Relaxed structures from a DFT study of SiBr2I adsorbed on Si-terminated hexagonal MoSi2(10-11)

They can include metastable forms and reference structures, such as a clean host or a free molecule. Learned potentials proposed many of the starting structures, and made any amorphous part.

A slab (Br2IMo18Si43), relaxed in rev-vdW-DF2 with the first 27 atoms held:
64
Lattice="10.3614 0 0 -1.1248 10.3002 0 0 0 22.5" pbc="T T F"
Si 4.466 0.665 6
Si 9.451 2.389 6.018
Si 7.545 4.098 6
Si 2.169 5.822 6.018
Si 0.262 7.532 6
Si 5.248 9.255 6.018
Si 1.502 1.751 6.596
Si 4.58 5.184 6.596
Si 7.659 8.617 6.596
Si 7.383 1.099 7.139
Mo 5.476 2.832 7.148
Si 0.1 4.532 7.139
Mo 8.555 6.265 7.148
Si 3.179 7.965 7.139
Mo 1.273 9.699 7.148
Mo 9.818 0.487 7.717
Mo 2.536 3.92 7.717
Mo 5.614 7.354 7.717
Si 3.408 1.566 8.296
Mo 8.417 3.292 8.287
Si 6.487 4.999 8.296
Mo 1.134 6.726 8.287
Si -0.796 8.433 8.296
Mo 4.213 10.159 8.287
Si 0.491 2.657 8.839
Si 3.57 6.09 8.839
Si 6.649 9.524 8.839
Si 1.4 0.37 9.358
Si 6.342 2.112 9.421
Si 4.459 3.798 9.397
Si 9.442 5.534 9.42
Si 7.546 7.231 9.364
Si 2.172 8.97 9.417
Si 8.732 1.473 10.011
Si 1.487 4.903 10.083
Si 4.573 8.337 10.07
Mo 2.359 2.532 10.542
Mo 5.422 5.986 10.474
Mo 8.51 9.426 10.479
Si 7.348 4.268 10.589
Si 0.067 7.682 10.557
Si 4.264 0.838 10.696
Mo 6.731 0.193 11.108
Mo 9.777 3.637 11.135
Mo 2.5 7.049 11.178
Mo 5.346 3.077 11.647
Mo 8.332 6.499 11.602
Mo 1.003 9.87 11.586
Si 0.152 1.255 11.747
Si 3.397 4.686 11.83
Si 6.444 8.144 11.842
Si 7.744 2.361 12.191
Si 0.351 5.888 12.246
Si 3.443 9.218 12.271
Si 1.394 3.592 12.816
Si 6.338 5.234 12.819
Si 4.544 6.853 12.835
Si 9.348 8.578 12.825
Si 7.601 10.292 12.846
Si 2.215 1.448 13.079
I 4.678 2.255 14.362
Si 3.724 9.884 14.521
Br 5.623 9.569 15.684
Br 2.06 9.337 15.932

A slab (Br2IMo18Si43), relaxed in rev-vdW-DF2 with the first 27 atoms held:
64
Lattice="10.3614 0 0 -1.1248 10.3002 0 0 0 22.5" pbc="T T F"
Si 4.466 0.665 6
Si 9.451 2.389 6.018
Si 7.545 4.098 6
Si 2.169 5.822 6.018
Si 0.262 7.532 6
Si 5.248 9.255 6.018
Si 1.502 1.751 6.596
Si 4.58 5.184 6.596
Si 7.659 8.617 6.596
Si 7.383 1.099 7.139
Mo 5.476 2.832 7.148
Si 0.1 4.532 7.139
Mo 8.555 6.265 7.148
Si 3.179 7.965 7.139
Mo 1.273 9.699 7.148
Mo 9.818 0.487 7.717
Mo 2.536 3.92 7.717
Mo 5.614 7.354 7.717
Si 3.408 1.566 8.296
Mo 8.417 3.292 8.287
Si 6.487 4.999 8.296
Mo 1.134 6.726 8.287
Si -0.796 8.433 8.296
Mo 4.213 10.159 8.287
Si 0.491 2.657 8.839
Si 3.57 6.09 8.839
Si 6.649 9.524 8.839
Si 1.39 0.372 9.373
Si 6.363 2.111 9.435
Si 4.469 3.808 9.37
Si 9.436 5.541 9.427
Si 7.545 7.234 9.376
Si 2.159 8.972 9.434
Si 8.765 1.481 10.091
Si 1.482 4.917 10.083
Si 4.562 8.351 10.087
Mo 2.338 2.56 10.474
Mo 5.421 5.995 10.462
Mo 8.498 9.419 10.469
Si 4.266 0.85 10.589
Si 7.349 4.245 10.629
Si 0.071 7.712 10.598
Mo 6.7 0.195 11.166
Mo 9.795 3.638 11.159
Mo 2.505 7.061 11.19
Mo 5.252 3.065 11.601
Mo 8.334 6.481 11.62
Mo 1.046 9.929 11.621
Si 0.3 1.286 11.83
Si 3.396 4.714 11.813
Si 6.471 8.143 11.839
Si 0.382 5.838 12.229
Si 3.455 9.303 12.236
Si 7.65 2.389 12.394
Si 3.241 1.746 12.842
Si 1.485 3.44 12.82
Si 6.273 5.163 12.808
Si 4.576 6.885 12.825
Si 9.373 8.604 12.833
Si 7.628 10.285 12.799
Si 7.906 2.424 14.79
Br 9.982 2.107 15.613
I 6.443 0.632 15.709
Br 7.234 4.346 15.784

A slab (Br2IMo18Si43), relaxed in rev-vdW-DF2 with the first 27 atoms held:
64
Lattice="10.3614 0 0 -1.1248 10.3002 0 0 0 22.5" pbc="T T F"
Si 4.466 0.665 6
Si 9.451 2.389 6.018
Si 7.545 4.098 6
Si 2.169 5.822 6.018
Si 0.262 7.532 6
Si 5.248 9.255 6.018
Si 1.502 1.751 6.596
Si 4.58 5.184 6.596
Si 7.659 8.617 6.596
Si 7.383 1.099 7.139
Mo 5.476 2.832 7.148
Si 0.1 4.532 7.139
Mo 8.555 6.265 7.148
Si 3.179 7.965 7.139
Mo 1.273 9.699 7.148
Mo 9.818 0.487 7.717
Mo 2.536 3.92 7.717
Mo 5.614 7.354 7.717
Si 3.408 1.566 8.296
Mo 8.417 3.292 8.287
Si 6.487 4.999 8.296
Mo 1.134 6.726 8.287
Si -0.796 8.433 8.296
Mo 4.213 10.159 8.287
Si 0.491 2.657 8.839
Si 3.57 6.09 8.839
Si 6.649 9.524 8.839
Si 1.383 0.368 9.37
Si 6.373 2.106 9.428
Si 4.468 3.799 9.363
Si 9.437 5.529 9.425
Si 7.537 7.243 9.36
Si 2.153 8.977 9.415
Si 1.475 4.909 10.047
Si 8.775 1.482 10.085
Si 4.564 8.342 10.076
Mo 2.341 2.55 10.469
Mo 5.431 5.972 10.521
Mo 8.497 9.423 10.465
Si 4.264 0.817 10.564
Si 0.058 7.687 10.626
Si 7.334 4.284 10.686
Mo 9.813 3.632 11.133
Mo 2.496 7.079 11.1
Mo 6.703 0.19 11.201
Mo 5.197 3.018 11.585
Mo 8.381 6.523 11.622
Mo 1.049 9.921 11.603
Si 0.303 1.28 11.845
Si 3.29 4.73 11.834
Si 6.456 8.12 11.842
Si 3.44 9.289 12.241
Si 7.595 2.382 12.286
Si 0.39 5.843 12.368
Si 8.782 0 12.814
Si 3.192 1.704 12.819
Si 1.482 3.429 12.811
Si 4.433 6.966 12.788
Si 9.388 8.639 12.831
Si 5.557 4.929 13.082
Si 7.658 5.735 13.87
Br 0.9 6.288 14.606
I 8.33 3.311 14.827
Br 7.484 6.847 15.819

A slab (Br2IMo18Si43), relaxed in rev-vdW-DF2 with the first 27 atoms held:
64
Lattice="10.3614 0 0 -1.1248 10.3002 0 0 0 22.5" pbc="T T F"
Si 4.466 0.665 6
Si 9.451 2.389 6.018
Si 7.545 4.098 6
Si 2.169 5.822 6.018
Si 0.262 7.532 6
Si 5.248 9.255 6.018
Si 1.502 1.751 6.596
Si 4.58 5.184 6.596
Si 7.659 8.617 6.596
Si 7.383 1.099 7.139
Mo 5.476 2.832 7.148
Si 0.1 4.532 7.139
Mo 8.555 6.265 7.148
Si 3.179 7.965 7.139
Mo 1.273 9.699 7.148
Mo 9.818 0.487 7.717
Mo 2.536 3.92 7.717
Mo 5.614 7.354 7.717
Si 3.408 1.566 8.296
Mo 8.417 3.292 8.287
Si 6.487 4.999 8.296
Mo 1.134 6.726 8.287
Si -0.796 8.433 8.296
Mo 4.213 10.159 8.287
Si 0.491 2.657 8.839
Si 3.57 6.09 8.839
Si 6.649 9.524 8.839
Si 1.389 0.372 9.383
Si 6.374 2.108 9.428
Si 4.466 3.804 9.378
Si 9.444 5.549 9.42
Si 7.544 7.24 9.376
Si 2.156 8.953 9.426
Si 8.767 1.47 10.072
Si 1.484 4.915 10.07
Si 4.569 8.344 10.085
Si 4.299 0.811 10.522
Mo 2.331 2.547 10.542
Mo 5.426 5.992 10.476
Mo 8.498 9.42 10.478
Si 7.344 4.274 10.581
Si 0.075 7.695 10.592
Mo 9.753 3.636 11.125
Mo 6.714 0.189 11.188
Mo 2.506 7.054 11.187
Mo 5.276 3.046 11.616
Mo 8.343 6.485 11.608
Mo 1.064 9.902 11.617
Si 0.285 1.26 11.832
Si 3.407 4.707 11.835
Si 6.478 8.14 11.834
Si 7.684 2.409 12.222
Si 3.476 9.255 12.235
Si 0.367 5.818 12.254
Si 3.467 1.56 12.731
Si 1.383 3.541 12.732
Si 8.793 0.013 12.847
Si 6.324 5.174 12.829
Si 4.573 6.865 12.838
Si 9.379 8.589 12.82
Si 1.285 3.107 15.058
I 9.341 3.733 15.71
Br 1.702 1.067 15.882
Br 2.728 4.533 16.006
